Relaxed surfaces of CrFe2P3 (Pnma)

Miller indices refer to the conventional cell with roughly a = 5.2 Å, b = 9.3 Å, c = 5.8 Å. A slab's termination, or an adsorbate's site, needn't be the most stable one. Unless it was free, the lattice is the bulk crystal's, which may come from another functional.

A (101) slab (12 Cr, 24 Fe and 36 P atoms), relaxed in r2SCAN:
72
Lattice="7.8185 0 0 0 9.5366 0 0 0 25.09" pbc="T T F"
P 0.739 2.384 7.1
P 0.858 5.461 7.227
P 0.858 8.844 7.227
P 5.378 2.384 7.677
P 5.218 5.488 7.666
Cr 7.034 7.152 7.722
P 5.218 8.817 7.666
Cr 3.044 2.384 7.789
Fe 7.065 0.816 7.866
Fe 7.065 3.952 7.866
Fe 3.014 5.632 8.003
Fe 3.014 8.673 8.003
Fe 4.823 0.781 9.362
Cr 0.893 2.384 9.443
Fe 4.823 3.987 9.362
Cr 4.869 7.152 9.409
Fe 0.82 5.605 9.478
Fe 0.82 8.7 9.478
P 2.563 0.737 9.586
P 2.563 4.032 9.586
P 2.502 7.152 9.554
P 7.058 0.74 10.121
P 7.058 4.028 10.121
P 7.098 7.152 10.152
P 5.102 2.384 11.005
P 5.135 5.509 11.104
P 5.135 8.796 11.104
P 1.876 2.384 11.641
P 1.808 5.489 11.608
P 1.808 8.816 11.608
Fe 3.534 0.819 11.742
Fe 3.534 3.949 11.742
Cr 3.466 7.152 11.736
Cr 7.359 2.384 11.766
Fe 7.382 5.582 11.807
Fe 7.382 8.723 11.807
Fe 1.352 0.814 13.284
Fe 1.352 3.954 13.284
Fe 5.199 5.588 13.348
Cr 1.375 7.152 13.325
Fe 5.199 8.717 13.348
Cr 5.267 2.384 13.355
P 6.857 7.152 13.449
P 6.926 0.721 13.482
P 6.926 4.048 13.482
P 3.598 0.741 13.986
P 3.598 4.028 13.986
P 3.632 7.152 14.086
P 1.636 2.384 14.938
P 1.675 5.509 14.97
P 1.675 8.796 14.97
P 6.231 2.384 15.537
P 6.171 5.505 15.505
P 6.171 8.8 15.505
Fe 0.095 0.837 15.613
Fe 0.095 3.931 15.613
Cr 0.022 7.152 15.647
Cr 3.864 2.384 15.682
Fe 3.91 5.55 15.728
Fe 3.91 8.755 15.728
Fe 5.719 0.863 17.087
Fe 5.719 3.905 17.087
Fe 1.669 5.584 17.225
Fe 1.669 8.72 17.225
Cr 5.689 7.152 17.302
P 3.515 0.72 17.425
Cr 1.7 2.384 17.369
P 3.515 4.048 17.425
P 3.355 7.152 17.414
P 0.057 0.693 17.863
P 0.057 4.075 17.863
P 0.176 7.152 17.99

A (031) slab (16 Cr, 32 Fe and 48 P atoms), relaxed in r2SCAN:
96
Lattice="5.1952 0 0 0 19.9549 0 0 0 24.5219" pbc="T T F"
P 3.505 2.924 7.087
P 4.266 6.516 7.122
P 4.288 12.901 7.087
P 3.526 16.494 7.122
P 3.566 9.719 7.203
P 4.227 19.696 7.203
Cr 5.132 4.421 7.96
Cr 2.661 14.398 7.96
Fe 2.619 1.058 8.111
Cr 2.658 4.958 8.136
Fe 2.586 7.724 8.066
Fe 5.174 11.035 8.111
Cr 5.135 14.935 8.136
Fe 0.012 17.702 8.066
Fe 5.117 1.667 8.237
Fe 2.676 11.645 8.237
Fe 5.091 8.325 8.301
Fe 2.702 18.302 8.301
P 1.613 9.704 8.797
P 0.985 19.682 8.797
P 1.635 2.968 8.907
P 0.936 6.407 8.886
P 0.963 12.945 8.907
P 1.662 16.384 8.886
P 3.622 1.597 9.996
P 3.608 8.128 10.011
P 4.171 11.574 9.996
P 4.185 18.105 10.011
P 4.219 4.846 10.06
P 3.574 14.823 10.06
Fe 2.566 6.235 10.714
Fe 0.032 16.213 10.714
Fe 0.049 2.912 10.769
Cr 0.03 9.635 10.765
Fe 2.548 12.889 10.769
Cr 2.568 19.612 10.765
Cr 0 0.064 10.986
Fe 2.641 3.452 11.023
Fe 5.169 6.771 10.994
Cr 2.598 10.041 10.986
Fe 5.151 13.43 11.023
Fe 2.624 16.748 10.994
P 0.996 4.832 11.67
P 1.602 14.809 11.67
P 1.615 1.569 11.777
P 1.592 8.09 11.8
P 0.983 11.546 11.777
P 1.005 18.068 11.8
P 4.212 3.276 12.746
P 3.603 6.732 12.723
P 3.581 13.254 12.746
P 4.19 16.709 12.723
P 3.593 0.013 12.853
P 4.2 9.99 12.853
Fe 0.044 1.392 13.5
Cr 2.597 4.781 13.537
Fe 0.026 8.051 13.529
Fe 2.554 11.37 13.5
Cr 0 14.758 13.537
Fe 2.572 18.029 13.529
Fe 2.647 1.933 13.754
Cr 5.165 5.188 13.758
Fe 2.629 8.587 13.809
Fe 5.146 11.91 13.754
Cr 2.627 15.165 13.758
Fe 5.163 18.564 13.809
P 1.621 -0.001 14.463
P 1.024 3.248 14.527
P 1.587 6.695 14.511
P 0.976 9.976 14.463
P 1.573 13.225 14.527
P 1.01 16.672 14.511
P 4.232 1.877 15.616
P 4.259 8.416 15.637
P 3.56 11.854 15.616
P 3.533 18.393 15.637
P 3.583 5.118 15.726
P 4.21 15.095 15.726
Fe 0.105 6.498 16.222
Fe 2.493 16.475 16.222
Fe 2.52 3.178 16.286
Fe 0.078 13.155 16.286
Fe 0.021 3.787 16.412
Cr 2.537 9.865 16.387
Fe 2.576 13.765 16.412
Cr 0.06 19.842 16.387
Fe 2.609 7.098 16.457
Fe 5.184 17.075 16.457
Cr 2.534 0.424 16.563
Cr 0.064 10.401 16.563
P 1.629 5.104 17.32
P 0.968 15.081 17.32
P 0.907 1.921 17.436
P 0.929 8.306 17.4
P 1.69 11.899 17.436
P 1.669 18.284 17.4

A (010) slab (8 Cr, 16 Fe and 24 P atoms), relaxed in r2SCAN:
48
Lattice="5.1952 0 0 0 5.8428 0 0 0 31.886" pbc="T T F"
P 1.263 3.194 6.873
P 3.861 5.57 6.873
Fe 0.093 1.342 7.463
Fe 2.69 1.58 7.463
Cr 2.618 4.231 8.595
Cr 0.02 4.533 8.595
P 1.533 0.446 8.895
P 4.131 2.475 8.895
Fe 0.022 1.139 10.438
Fe 2.62 1.782 10.438
P 1.004 3.331 10.416
P 3.601 5.434 10.416
P 1.609 0.357 11.926
P 4.207 2.565 11.926
Fe 2.561 4.082 11.986
Fe 5.159 4.683 11.986
Cr 0.007 1.221 13.557
Cr 2.604 1.7 13.557
P 0.972 3.389 13.561
P 3.57 5.376 13.561
Fe 2.563 4.077 15.135
Fe 5.161 4.688 15.135
P 1.603 0.38 15.208
P 4.201 2.542 15.208
P 0.994 3.301 16.678
P 3.592 5.463 16.678
Fe 0.034 1.155 16.751
Fe 2.632 1.766 16.751
P 1.626 0.467 18.325
P 4.223 2.454 18.325
Cr 2.591 4.143 18.329
Cr 5.189 4.622 18.329
Fe 0.037 1.16 19.9
Fe 2.634 1.761 19.9
P 0.988 3.278 19.96
P 3.586 5.486 19.96
Fe 2.575 4.061 21.448
Fe 5.173 4.704 21.448
P 1.594 0.409 21.47
P 4.191 2.512 21.47
P 1.064 3.368 22.991
P 3.662 5.397 22.991
Cr 5.175 1.31 23.291
Cr 2.577 1.612 23.291
Fe 2.505 4.263 24.422
Fe 5.103 4.501 24.423
P 1.334 0.273 25.013
P 3.932 2.649 25.013

A (021) slab (12 Cr, 24 Fe and 36 P atoms), relaxed in r2SCAN:
72
Lattice="5.1952 0 0 0 15.0832 0 0 0 25.9545" pbc="T T F"
P 4.013 13.911 6.832
P 3.527 2.36 7.735
Fe 0.076 12.211 7.691
Fe 2.665 12.525 8.046
P 1.57 10.524 8.114
Cr 2.659 0.18 8.181
Cr 5.124 0.576 8.424
P 4.251 5.486 8.429
Fe 0.007 3.354 8.892
P 3.538 8.592 8.942
P 1.097 13.705 9.046
Fe 2.707 3.902 9.238
P 1.645 1.912 9.464
Fe 2.624 6.589 9.565
P 4.161 12.059 9.687
Fe 5.131 7.135 9.852
P 0.989 5.153 9.976
Cr 0.032 9.951 9.959
P 3.584 0.145 10.346
Cr 2.614 10.378 10.28
P 1.637 8.296 10.738
Fe 2.557 13.206 10.741
P 4.188 3.374 10.886
Fe 5.158 13.661 11.051
Fe 0.03 1.383 11.248
P 0.984 11.651 11.415
P 3.62 6.784 11.516
Fe 2.622 1.864 11.61
Cr 2.566 4.727 11.897
P 1.602 14.925 11.949
P 4.199 9.963 12.138
Cr 5.194 5.085 12.189
Fe 0.043 7.944 12.525
P 1.007 3.021 12.645
P 3.581 13.187 12.725
Fe 2.636 8.417 12.892
Fe 2.56 11.194 13.063
P 1.614 6.423 13.23
P 4.188 1.506 13.311
Fe 5.152 11.666 13.43
P 0.997 9.647 13.817
Cr 0.002 14.525 13.766
P 3.593 4.685 14.006
Cr 2.629 14.883 14.059
Fe 2.573 2.663 14.347
P 1.575 12.827 14.439
P 4.212 7.96 14.54
Fe 5.165 3.144 14.708
Fe 0.037 5.949 14.904
P 1.007 1.153 15.07
Fe 2.639 6.404 15.214
P 3.559 11.314 15.218
P 1.611 4.382 15.609
Cr 2.582 9.232 15.675
Cr 5.164 9.659 15.996
P 4.206 14.457 15.979
Fe 0.065 12.474 16.105
P 1.035 7.551 16.269
Fe 2.571 13.02 16.391
P 3.55 2.614 16.492
Fe 2.488 0.625 16.717
P 4.096 5.903 16.908
P 1.659 11.017 17.014
Fe 5.188 1.172 17.064
Cr 0.071 3.951 17.531
P 0.944 14.123 17.527
Cr 2.536 4.347 17.775
P 3.626 9.086 17.841
Fe 2.531 7.085 17.91
P 1.667 2.167 18.221
Fe 5.118 7.396 18.262
P 1.182 5.7 19.123
